Relaxed structures: amorphous Si49B21Sr15Ti15 oxide

A learned potential made each cell by melting and quenching, and DFT then relaxed it at 0 K.

A cell of the glass, with its volume free (B8O64Si18Sr6Ti5), relaxed in r2SCAN+rVV10:
101
Lattice="11.2249 0 0 0 11.2249 0 0 0 11.2249" pbc="T T T"
O 0.651 0.875 0.116
O 7.68 1.36 0.102
Sr 3.389 9.047 0.096
O 0.354 6.38 0.262
Sr 7.829 10.013 0.324
O 3.431 6.583 0.723
Si 0.416 10.613 0.731
O 2.191 4.145 0.764
Si 6.397 1.865 0.98
O 10.61 2.878 1.248
O 3.174 1.466 1.26
Ti 1.582 5.832 1.276
O 6.017 6.436 1.434
O 10.247 10.276 1.402
O 8.694 6.041 1.484
O 6.782 3.264 1.715
O 1.761 10.437 1.687
O 6.149 0.66 2.002
Si 4.419 6.482 1.962
Sr 10.362 7.824 2.031
Si 2.867 0.277 2.288
Si 7.427 6.133 2.398
O 4.178 10.552 2.443
O 1.557 7.437 2.516
Si 10.837 3.695 2.621
O 0.363 5.083 2.569
O 6.379 9.666 2.709
B 5.535 10.857 2.783
O 4.12 5.172 2.88
O 4.143 7.772 2.941
B 6.568 3.688 2.987
O 6.906 4.953 3.369
O 7.59 7.438 3.355
O 9.416 3.734 3.51
O 2.356 0.921 3.675
Si 2.652 7.641 3.67
O 5.991 2.848 3.896
Si 7.238 8.928 3.865
O 0.185 2.876 4.029
O 8.654 9.681 4.022
B 3.439 5.141 4.095
O 5.504 0.083 4.327
B 10.121 3.143 4.547
O 2.809 6.268 4.568
O 2.28 8.903 4.575
O 10.77 0.505 4.651
O 3.418 3.976 4.749
Ti 1.229 1.148 5.053
O 8.072 1.166 5.238
Ti 6.084 1.795 5.3
O 6.416 8.878 5.297
Ti 9.422 10.787 5.297
B 8.352 2.385 5.843
O 9.631 2.903 5.786
Ti 5.304 10.218 5.794
O 4.501 2.044 6.119
Si 3.295 3.154 6.135
Si 2.248 9.463 6.106
O 1.72 10.971 6.099
O 1.85 2.462 6.195
O 10.367 9.595 6.232
O 7.233 2.991 6.339
O 3.84 9.501 6.543
O 10.503 6.705 6.896
O 6.168 0.077 6.966
O 1.442 8.481 7.06
O 8.667 10.717 7.196
O 3.694 4.119 7.366
O 1.818 6.004 7.434
B 9.2 6.98 7.382
O 8.803 8.31 7.532
B 9.62 9.531 7.479
Si 0.69 7.147 7.581
O 8.322 6.056 7.819
Si 3.202 5.494 8.14
Si 7.383 11.189 8.11
O 4.512 6.399 8.214
Sr 6.465 4.466 8.328
Sr 6.459 7.904 8.481
O 7.62 1.466 8.662
O 10.34 9.784 8.686
O 0.258 7.449 9.126
O 7.078 10.129 9.231
O 2.668 4.993 9.588
Si 10.763 8.742 9.852
Si 8.282 2.138 9.996
O 2.975 2.415 10.028
O 8.039 3.689 9.953
O 9.83 1.711 10.1
O 0.566 3.351 10.153
O 6.793 6.225 10.303
Si 2.146 3.737 10.435
Sr 9.354 5.714 10.353
O 3.915 11.113 10.455
O 9.518 8.253 10.757
O 0.716 9.466 10.783
Si 3.804 1.371 10.956
Si 11.043 2.208 11.028
O 5.249 2.155 11.123
O 5.814 8.288 11.083
B 6.226 7.032 11.164

A cell of the glass, with its volume free (B8O65Si18Sr5Ti6), relaxed in r2SCAN+rVV10:
102
Lattice="11.2829 0 0 0 11.2829 0 0 0 11.2829" pbc="T T T"
O 8.299 9.335 0.023
O 3.948 6.607 0.11
O 2.908 2.359 0.453
Ti 1.343 1.513 0.605
O 5.38 1.481 0.659
Sr 6.675 7.619 0.667
O 10.87 5.362 0.954
B 4.336 5.563 1.057
Ti 1.445 4.943 1.206
Si 9.351 4.932 1.208
O 5.644 5.387 1.196
Si 4.019 1.625 1.425
O 3.306 4.787 1.505
O 5.936 9.714 1.694
O 3.116 0.276 1.817
O 0.83 3.119 1.882
O 8.39 6.009 2.036
O 1.594 6.536 2.103
O 2.186 9.089 2.131
O 0.633 0.169 2.171
O 9.466 3.645 2.239
Si 2.061 10.62 2.58
O 4.203 2.4 2.846
Si 10.843 3.144 2.921
Si 2.381 7.662 2.915
B 5.667 10.186 2.897
B 10.885 0.383 3.133
O 5.6 0.246 3.239
O 3.955 7.364 3.22
O 10.508 1.635 3.421
Si 7.664 5.904 3.511
O 6.543 7.079 3.5
O 10.302 10.607 3.72
O 6.997 4.462 3.767
Si 5.059 1.579 3.949
O 0.053 4.117 4.118
O 5.416 9.407 4.053
Si 5.224 7.792 4.176
O 2.1 10.7 4.169
O 6.417 2.295 4.403
O 1.641 7.801 4.36
O 9.716 8.221 4.444
B 6.957 3.491 4.721
O 8.793 6.069 4.654
B 1.293 4.094 4.755
B 9.786 6.942 4.936
O 1.941 2.946 4.986
Si 10.143 9.665 5.02
O 1.834 5.278 5.182
O 4.139 1.299 5.257
Si 1.209 6.742 5.488
O 10.891 6.513 5.617
O 5.06 7.548 5.747
Si 1.675 10.431 5.723
O 0.263 9.642 5.813
O 7.407 3.642 6.005
O 9.012 10.135 6.085
O 1.464 0.634 6.331
Ti 2.701 1.939 6.353
O 2.845 9.589 6.434
Sr 5.049 10.646 6.622
O 6.573 5.885 6.979
O 1.69 7.126 6.972
O 4.971 3.848 7.098
O 6.842 9.122 7.123
Si 6.553 4.305 7.207
O 9.012 7.729 7.316
Si 8.446 9.262 7.335
Ti 5.904 7.517 7.485
O 2.435 3.462 7.662
O 3.649 1.098 7.768
Ti 2.565 8.43 8.005
O 4.402 8.259 8.247
Si 3.882 3.782 8.315
Sr 0.451 5.202 8.4
O 9.299 5.364 8.545
O 7.102 3.818 8.646
B 4.599 1.33 8.749
Si 8.692 6.837 8.702
O 1.518 9.763 8.703
O 10.442 2.958 8.758
O 8.804 9.908 8.778
O 11.269 0.685 8.908
O 5.563 0.45 8.969
O 7.126 7.182 9.085
O 3.931 5.179 9.166
O 4.471 2.629 9.335
B 11.041 1.921 9.43
O 2.215 7.248 9.43
Ti 8.773 3.545 9.507
Si 0.676 10.695 9.701
O 9.643 7.584 9.824
Si 3.002 6.091 10.185
Si 9.382 9.163 10.17
O 8.231 2.116 10.315
O 10.803 9.871 10.473
O 0.169 2.226 10.726
O 1.781 5.093 10.661
O 1.62 0.042 10.862
Sr 6.922 0.002 10.933
Sr 6.13 3.542 11.037
O 8.549 4.6 11.127

A cell of the glass, with its volume free (B8O64Si18Sr6Ti5), relaxed in r2SCAN+rVV10:
101
Lattice="11.0453 0 0 0 11.0453 0 0 0 11.0453" pbc="T T T"
O 9.551 9.682 0.217
Sr 1.759 10.885 0.218
O 10.87 3.914 0.254
Ti 9.706 2.449 0.467
O 1.808 2.58 0.467
Si 4.285 5.173 0.462
Si 8.263 10.712 0.51
B 9.547 8.377 0.669
O 4.07 3.657 1.022
O 7.157 9.963 1.432
O 8.494 1.014 1.496
Sr 5.542 1.533 1.56
Si 2.706 3.061 1.76
O 4.171 6.121 1.815
Sr 1.787 7.095 1.822
O 6.363 7.564 1.775
Sr 9.055 5.577 1.927
O 9.175 8.144 1.953
O 1.053 9.402 2.165
O 9.827 2.855 2.396
O 1.967 4.319 2.457
Si 5.494 6.538 2.648
O 3.185 1.824 2.668
O 6.431 5.221 2.811
Ti 7.544 8.574 2.75
Si 8.631 1.922 2.907
O 7.317 2.905 2.918
O 0.129 5.681 2.947
B 0.83 4.584 3.263
Si 0.857 9.629 3.726
Si 6.378 3.928 3.813
O 4.897 3.428 3.929
O 8.021 7.095 3.93
O 5.795 0.95 3.998
O 4.99 7.28 3.966
O 0.546 0.138 4.191
O 8.644 0.94 4.159
O 7.107 9.54 4.215
O 0.628 3.74 4.313
O 10.628 8.798 4.38
O 2.176 9.045 4.51
Ti 3.908 1.908 4.613
Ti 7.072 0.177 4.865
O 3.511 0.17 5.025
O 7.07 4.352 5.203
B 10.889 0.446 5.325
O 9.268 3.612 5.353
B 9.96 9.205 5.494
O 2.765 2.752 5.589
Si 10.855 3.284 5.603
B 8.371 4.603 5.589
Si 8.064 7.217 5.553
Si 5.044 7.491 5.575
Si 3.087 9.809 5.645
O 10.871 1.684 5.866
O 4.426 8.932 5.936
O 10.216 10.477 6.041
O 8.718 5.816 6.104
O 4.112 6.306 6.131
O 6.558 7.4 6.129
O 8.965 8.476 6.054
O 4.934 2.136 6.649
O 7.021 0.471 6.687
O 0.306 4.04 6.933
O 2.233 9.938 7.005
Ti 3.236 2.672 7.485
Si 6.082 1.441 7.592
Si 3.85 5.808 7.646
O 2.236 1.179 7.666
O 2.96 4.489 7.68
B 1.87 10.918 7.933
O 7.025 2.542 8.33
O 5.281 5.517 8.316
O 3.142 7.08 8.405
Si 10.918 4.164 8.481
O 9.548 3.274 8.637
O 10.198 8.325 8.58
O 5.312 0.485 8.697
Sr 9.774 10.603 8.659
O 10.681 5.676 8.951
O 1.163 10.603 9.018
O 7.672 5.027 9.126
O 4.064 2.415 9.205
Si 8.023 3.461 9.204
O 1.065 3.431 9.362
Si 6.364 5.947 9.442
Si 10.694 7.199 9.52
B 4.469 1.185 9.613
O 6.649 7.474 9.602
Si 2.74 7.267 9.951
O 7.696 0.048 10.14
O 1.141 7.392 10.212
Sr 5.624 9.441 10.194
B 0.927 3.323 10.715
O 3.037 5.758 10.659
O 4.215 0.572 10.803
O 10.533 1.155 10.78
O 8.082 3.046 10.782
O 5.733 5.277 10.85
O 3.411 8.432 10.803
O 9.864 7.24 11.004

A cell of the glass, with its volume free (B8O65Si18Sr5Ti6), relaxed in r2SCAN+rVV10:
102
Lattice="11.0549 0 0 0 11.0549 0 0 0 11.0549" pbc="T T T"
O 0.044 8.707 0.011
O 3.647 3.724 0.076
O 5.012 8.407 0.12
Si 4.146 9.749 0.319
Sr 10.645 2.724 0.395
O 2.548 5.954 0.405
O 1.51 1.217 0.504
B 7.82 3.573 0.994
O 5.034 10.947 1.001
O 5.362 6.032 1.054
O 2.769 9.418 1.071
O 6.536 3.401 1.33
Si 8.905 5.847 1.256
O 10.403 6.436 1.308
Ti 6.437 7.692 1.262
Si 10.933 7.991 1.443
O 8.812 4.249 1.713
B 1.688 1.369 1.792
Ti 3.764 5.986 1.853
O 7.897 6.679 2.178
O 6.527 9.249 2.218
O 1.23 7.978 2.267
B 2.471 8.672 2.303
O 9.824 8.83 2.279
Si 5.904 10.711 2.386
O 2.816 1.037 2.493
O 0.618 2.003 2.551
O 3.511 7.637 2.559
O 7.012 0.768 2.749
O 3.468 4.73 3.22
O 9.178 2.089 3.364
O 5.866 7.032 3.479
O 2.491 9.598 3.485
O 4.812 10.691 3.608
Si 3.199 0.002 3.651
Si 10.725 2.393 3.792
Si 7.692 1.688 3.898
Si 9.623 9.056 3.85
O 10.843 3.991 4.035
O 6.772 2.971 4.248
O 9.937 10.61 4.19
Ti 7.372 6.965 4.334
O 8.162 8.607 4.329
O 8.952 5.869 4.65
O 10.744 8.252 4.742
Si 3.571 4.547 4.832
Sr 4.264 8.219 4.854
O 2.895 0.626 5.078
Si 10.207 5.021 5.117
O 0.086 1.595 5.156
O 7.827 0.963 5.34
O 5.135 4.666 5.296
O 2.901 5.961 5.434
B 0.755 8.75 5.425
Si 10.763 0.057 5.502
O 2.846 3.348 5.618
B 1.662 6.502 5.596
Si 6.112 3.422 5.683
O 0.504 5.781 5.718
O 1.748 7.863 5.79
O 0.912 10.051 5.786
O 6.419 7.307 6.039
O 5.261 2.288 6.432
O 9.749 4.108 6.415
Ti 3.462 1.603 6.515
O 7.332 3.988 6.61
O 7.076 9.719 6.826
Ti 8.09 0.162 6.91
O 9.897 10.989 6.852
B 8.555 4.173 7.129
Si 6.562 8.273 7.317
O 4.133 11.003 7.315
Sr 1.227 3.912 7.648
O 2.224 1.77 7.769
O 5.046 8.644 7.973
O 8.095 1.24 8.354
O 8.745 4.479 8.45
O 7.471 7.648 8.483
Si 4.734 10.211 8.518
O 2.929 5.185 8.935
O 1.111 8.49 8.977
O 8.692 9.908 9.217
O 9.904 7.661 9.333
O 6.036 10.747 9.291
Sr 1.306 0.033 9.446
Sr 3.244 7.449 9.47
Si 8.442 8.336 9.609
Si 8.714 0.426 9.675
O 6.264 4.568 9.664
B 0.042 8.251 9.732
Si 7.876 4.568 9.79
O 3.66 10.091 9.8
O 10.168 0.911 10.024
B 6.326 0.739 10.149
O 5.514 1.829 10.19
O 1.053 3.975 10.192
Si 2.479 4.66 10.398
O 8.236 3.247 10.73
O 8.422 5.759 10.74
O 7.538 0.653 10.802
Ti 5.405 3.48 10.885
O 7.721 8.197 11.046

A cell of the glass, with its volume free (B6O63Si18Sr6Ti6), relaxed in r2SCAN+rVV10:
99
Lattice="11.369 0 0 0 11.369 0 0 0 11.369" pbc="T T T"
O 6.115 7.822 0.085
O 2.465 7.724 0.203
O 10.647 0.053 0.343
Ti 7.384 2.788 0.445
Si 10.581 1.684 0.47
O 9.023 2.153 0.614
O 4.484 1.084 0.704
Si 3.042 3.774 0.716
O 7.95 9.949 0.833
O 2.216 5.041 1.252
Si 2.128 6.682 1.385
Sr 0.47 9.484 1.377
Sr 4.371 8.783 1.538
O 0.483 6.903 1.592
O 11.281 2.077 1.882
O 6.287 2.617 1.89
Si 4.808 1.954 2.028
O 3.703 3.162 2.101
O 10.915 4.568 2.441
Si 7.759 9.972 2.424
O 2.488 10.216 2.451
Si 10.98 6.137 2.739
O 3.062 6.984 2.65
O 6.2 10.39 2.782
O 9.475 6.665 2.944
B 9.293 8.046 3.036
O 10.332 8.879 3.039
Si 10.847 3.095 3.076
O 7.97 8.491 3.051
O 8.644 11.094 3.215
O 4.655 1.065 3.36
O 9.304 2.797 3.562
Sr 2.92 4.863 4.02
Si 2.641 10.08 4.024
Si 5.344 11.095 3.979
O 0.574 6.314 4.066
O 11.036 0.072 4.417
O 0.436 3.047 4.377
O 4.252 9.959 4.357
O 1.791 8.792 4.536
Si 9.454 11.087 4.605
O 5.038 5.216 4.914
O 2.168 11.297 5.012
Si 8.763 2.543 5.063
Si 1.048 7.5 5.081
O 7.156 2.771 5.204
O 6.197 0.241 5.251
O 8.921 0.974 5.516
O 9.278 9.797 5.569
Si 0.719 0.107 5.672
B 5.852 5.629 5.778
O 11.089 7.871 5.914
Si 6.218 1.692 6.006
O 2.13 6.682 6.011
O 9.694 3.323 6.149
O 1.684 4.377 6.248
O 4.689 2.201 6.335
Ti 0.23 3.177 6.294
Si 10.425 9.196 6.545
O 0.663 1.45 6.583
B 1.532 5.638 6.748
O 6.642 6.038 6.664
O 0.259 10.295 6.702
O 6.699 1.629 7.579
O 0.775 5.985 7.79
O 9.789 8.856 7.963
Ti 4.944 2.25 8.177
O 11.36 3.517 8.213
Sr 9.084 2.034 8.519
O 3.709 9.251 8.467
B 4.936 9.108 8.635
O 3.116 3.318 8.807
O 5.548 3.851 8.85
O 6.172 8.846 8.821
O 8.983 4.875 8.953
O 4.039 6 9.046
Sr 6.697 6.287 9.007
Ti 10.92 5.285 9.194
Sr 2.178 7.507 9.199
O 4.499 0.933 9.363
Si 4.128 4.479 9.447
Si 9.88 8.364 9.499
O 10.895 7.119 9.599
O 9.275 0.016 9.696
Ti 1.327 3.118 9.728
O 8.401 8.02 10.007
O 1.178 4.817 10.096
O 11.144 2.227 10.426
B 8.925 4.719 10.354
O 10.595 9.503 10.445
B 10.083 10.82 10.552
Si 5.306 0.619 10.741
O 6.636 1.607 10.664
Ti 6.989 9.094 10.784
O 7.704 4.38 10.927
O 10.114 4.875 10.945
O 5.581 10.426 10.917
O 4.227 4.256 11.078
O 2.166 2.668 11.327

A cell of the glass, with its volume free (B8O63Si18Sr5Ti5), relaxed in r2SCAN+rVV10:
99
Lattice="10.9953 0 0 0 10.9953 0 0 0 10.9953" pbc="T T T"
Si 3.501 0.919 0.113
O 9.761 4.884 0.323
Si 8.745 9.706 0.287
O 7.616 10.951 0.262
B 5.685 3.716 0.455
O 3.061 2.376 0.614
Si 6.088 10.61 0.732
O 10.18 9.94 1.009
O 6.713 3.121 1.118
O 1.296 5.499 1.079
Sr 3.319 6.988 1.075
O 3.031 10.759 1.108
O 4.575 4.129 1.181
O 6.559 6.907 1.225
B 3.499 3.339 1.514
Si 9.394 5.038 1.881
O 8.03 9.065 1.94
O 9.053 6.587 2.225
Si 7.715 7.523 2.239
B 0.956 5.284 2.349
O 5.772 10.535 2.256
B 7.16 3.339 2.405
O 2.056 8.59 2.421
Si 2.281 10.162 2.405
O 0.932 0.067 2.521
Si 10.34 10.523 2.54
O 8.267 4.102 2.561
O 2.878 3.515 2.69
O 10.773 4.64 2.699
O 9.482 0.857 2.792
Sr 0.531 2.289 3.389
O 1.731 5.741 3.419
O 6.509 2.821 3.511
O 4.549 5.873 3.451
O 6.998 7.294 3.69
O 10.169 9.465 3.721
O 3.127 10.609 3.741
Sr 7.605 10.696 3.927
O 4.683 8.406 3.973
Ti 3.099 4.768 4.204
Si 5.477 7.011 4.175
Sr 0.636 7.832 4.457
Si 3.939 9.623 4.707
O 9.857 2.861 4.85
Si 6.352 3.124 5.114
O 2.272 3.291 5.145
O 10.154 5.635 5.329
O 4.996 4.018 5.383
O 5.058 10.478 5.5
O 2.795 8.905 5.693
O 7.544 3.917 5.798
O 5.662 6.606 5.753
O 9.429 7.847 5.82
O 6.171 1.711 5.899
O 3.227 5.689 5.85
Ti 9.382 3.938 6.009
B 9.427 6.494 6.078
Si 4.752 5.39 6.317
O 8.146 10.346 6.38
O 3.569 1.411 6.528
Si 5.036 0.716 6.57
Si 2.365 2.504 6.558
O 0.923 1.785 6.758
Si 8.984 9.088 6.848
O 8.763 5.908 7.148
B 2.921 8.79 7.067
O 10.446 9.576 7.424
O 9.832 2.809 7.508
B 10.833 1.886 7.599
O 3.957 9.441 7.655
O 2.62 3.485 7.811
O 5.089 5.102 7.842
O 2.006 8.085 7.793
O 8.211 8.249 8.019
O 5.552 0.368 8.066
Sr 7.903 0.973 8.494
O 10.686 0.939 8.587
Si 8.603 6.758 8.56
B 2.23 4.187 8.915
Si 10.634 10.325 8.855
O 10.053 6.594 9.242
O 0.924 4.359 9.281
Ti 4.391 10.172 9.283
Si 4.778 5.12 9.424
O 7.35 6.202 9.392
Si 1.861 8.404 9.416
O 3.12 0.501 9.584
O 0.897 9.687 9.591
O 3.209 4.758 9.681
O 9.276 10.244 9.7
O 3.289 8.834 10.041
O 5.728 3.957 10.109
O 4.92 6.562 10.124
O 1.409 7.106 10.229
Ti 0.189 5.659 10.347
Ti 6.59 7.493 10.497
O 5.723 9.349 10.585
O 8.238 8.254 10.676
O 5.138 0.743 10.941
